Relaxed surfaces of C4Si3 (P42/mnm)

Miller indices refer to the conventional cell with roughly a = 4.3 Å, c = 15.2 Å. A slab's termination, or an adsorbate's site, needn't be the most stable one. Unless it was free, the lattice is the bulk crystal's, which may come from another functional.

A (001) slab (16 C and 12 Si atoms), relaxed in r2SCAN:
28
Lattice="4.2503 0 0 0 4.2503 0 0 0 28.2654" pbc="T T F"
C 0.489 0.489 7.004
C 3.761 3.761 7.004
Si 2.125 0 7.827
Si 0 2.125 7.827
C 3.112 1.138 8.988
C 1.138 3.112 8.988
Si 0 0 10.007
Si 2.125 2.125 10.176
C 1 1 11.208
C 3.25 3.25 11.208
Si 2.125 0 12.328
Si 0 2.125 12.328
C 2.705 1.545 13.347
C 1.545 2.705 13.347
C 2.705 1.545 14.919
C 1.545 2.705 14.919
Si 2.125 0 15.938
Si 0 2.125 15.938
C 1 1 17.058
C 3.25 3.25 17.058
Si 2.125 2.125 18.09
Si 0 0 18.258
C 3.112 1.138 19.277
C 1.138 3.112 19.277
Si 2.125 0 20.438
Si 0 2.125 20.438
C 0.489 0.489 21.261
C 3.761 3.761 21.261

A (001) slab with H added as an adsorbate (32 C, 1 H and 24 Si atoms), relaxed in r2SCAN with the first 40 atoms held:
57
Lattice="4.2503 4.2503 0 -4.2503 4.2503 0 0 0 28.2654" pbc="T T F"
C 0.489 0.489 5.754
C -0.489 3.761 5.754
C 3.761 3.761 5.754
C 0.489 4.739 5.754
Si 0 2.125 6.577
Si -2.125 4.25 6.577
Si 2.125 4.25 6.577
Si 0 6.376 6.577
C -1.138 1.138 7.738
C -3.112 3.112 7.738
C 1.138 3.112 7.738
C -1.138 5.388 7.738
Si 0 0 8.757
Si 0 4.25 8.757
Si -2.125 2.125 8.926
Si 2.125 2.125 8.926
C 1 1 9.958
C -1 3.25 9.958
C 3.25 3.25 9.958
C 1 5.251 9.958
Si 0 2.125 11.078
Si -2.125 4.25 11.078
Si 2.125 4.25 11.078
Si 0 6.376 11.078
C -1.545 1.545 12.097
C -2.705 2.705 12.097
C 1.545 2.705 12.097
C -1.545 5.795 12.097
C -1.545 1.545 13.669
C -2.705 2.705 13.669
C 1.545 2.705 13.669
C -1.545 5.795 13.669
Si 0 2.125 14.688
Si -2.125 4.25 14.688
Si 2.125 4.25 14.688
Si 0 6.376 14.688
C 1 1 15.808
C -1 3.25 15.808
C 3.25 3.25 15.808
C 1 5.251 15.808
Si -2.124 2.126 16.836
Si 2.123 2.123 16.859
Si 0.002 0.002 17.005
Si 0.001 4.251 17.016
C -1.128 1.138 18.008
C -3.112 3.122 18.008
C 1.131 3.118 18.041
C -1.133 5.381 18.041
Si -0.011 2.147 19.171
Si -2.103 4.239 19.171
Si 2.113 4.287 19.182
Si 0.036 6.363 19.181
C 0.499 0.498 19.991
C 3.78 3.779 19.999
C 0.567 4.817 20.033
C -0.528 3.722 20.178
H -0.771 3.477 21.214

A (001) slab (32 C and 24 Si atoms), relaxed in HSE06+D4 with the first 40 atoms held:
56
Lattice="4.2503 4.2503 0 -4.2503 4.2503 0 0 0 28.2654" pbc="T T F"
C 0.489 0.489 5.754
C -0.489 3.761 5.754
C 3.761 3.761 5.754
C 0.489 4.739 5.754
Si 0 2.125 6.577
Si -2.125 4.25 6.577
Si 2.125 4.25 6.577
Si 0 6.376 6.577
C -1.138 1.138 7.738
C -3.112 3.112 7.738
C 1.138 3.112 7.738
C -1.138 5.388 7.738
Si 0 0 8.757
Si 0 4.25 8.757
Si -2.125 2.125 8.926
Si 2.125 2.125 8.926
C 1 1 9.958
C -1 3.25 9.958
C 3.25 3.25 9.958
C 1 5.251 9.958
Si 0 2.125 11.078
Si -2.125 4.25 11.078
Si 2.125 4.25 11.078
Si 0 6.376 11.078
C -1.545 1.545 12.097
C -2.705 2.705 12.097
C 1.545 2.705 12.097
C -1.545 5.795 12.097
C -1.545 1.545 13.669
C -2.705 2.705 13.669
C 1.545 2.705 13.669
C -1.545 5.795 13.669
Si 0 2.125 14.688
Si -2.125 4.25 14.688
Si 2.125 4.25 14.688
Si 0 6.376 14.688
C 1 1 15.808
C -1 3.25 15.808
C 3.25 3.25 15.808
C 1 5.251 15.808
Si -2.125 2.125 16.82
Si 2.125 2.125 16.82
Si 0 0 16.996
Si 0 4.25 16.996
C -1.14 1.14 18.007
C -3.11 3.11 18.007
C 1.14 3.11 18.007
C -1.14 5.391 18.007
Si 0 2.125 19.154
Si -2.125 4.25 19.154
Si 2.125 4.25 19.154
Si 0 6.376 19.154
C 0.485 0.485 19.968
C -0.485 3.765 19.968
C 3.765 3.765 19.968
C 0.485 4.736 19.968

A (001) slab with H added as an adsorbate (32 C, 1 H and 24 Si atoms), relaxed in HSE06+D4 with the first 40 atoms held:
57
Lattice="4.2503 4.2503 0 -4.2503 4.2503 0 0 0 28.2654" pbc="T T F"
C 0.489 0.489 5.754
C -0.489 3.761 5.754
C 3.761 3.761 5.754
C 0.489 4.739 5.754
Si 0 2.125 6.577
Si -2.125 4.25 6.577
Si 2.125 4.25 6.577
Si 0 6.376 6.577
C -1.138 1.138 7.738
C -3.112 3.112 7.738
C 1.138 3.112 7.738
C -1.138 5.388 7.738
Si 0 0 8.757
Si 0 4.25 8.757
Si -2.125 2.125 8.926
Si 2.125 2.125 8.926
C 1 1 9.958
C -1 3.25 9.958
C 3.25 3.25 9.958
C 1 5.251 9.958
Si 0 2.125 11.078
Si -2.125 4.25 11.078
Si 2.125 4.25 11.078
Si 0 6.376 11.078
C -1.545 1.545 12.097
C -2.705 2.705 12.097
C 1.545 2.705 12.097
C -1.545 5.795 12.097
C -1.545 1.545 13.669
C -2.705 2.705 13.669
C 1.545 2.705 13.669
C -1.545 5.795 13.669
Si 0 2.125 14.688
Si -2.125 4.25 14.688
Si 2.125 4.25 14.688
Si 0 6.376 14.688
C 1 1 15.808
C -1 3.25 15.808
C 3.25 3.25 15.808
C 1 5.251 15.808
Si -2.124 2.126 16.819
Si 2.123 2.123 16.841
Si 0.002 0.002 16.995
Si 0.001 4.251 17.008
C -1.13 1.14 17.984
C -3.11 3.121 17.984
C 1.132 3.114 18.018
C -1.137 5.383 18.018
Si -0.012 2.143 19.138
Si -2.107 4.239 19.138
Si 2.121 4.282 19.144
Si 0.032 6.371 19.144
C 0.497 0.497 19.945
C 3.779 3.779 19.958
C 0.557 4.807 19.962
C -0.532 3.719 20.127
H -0.768 3.483 21.166
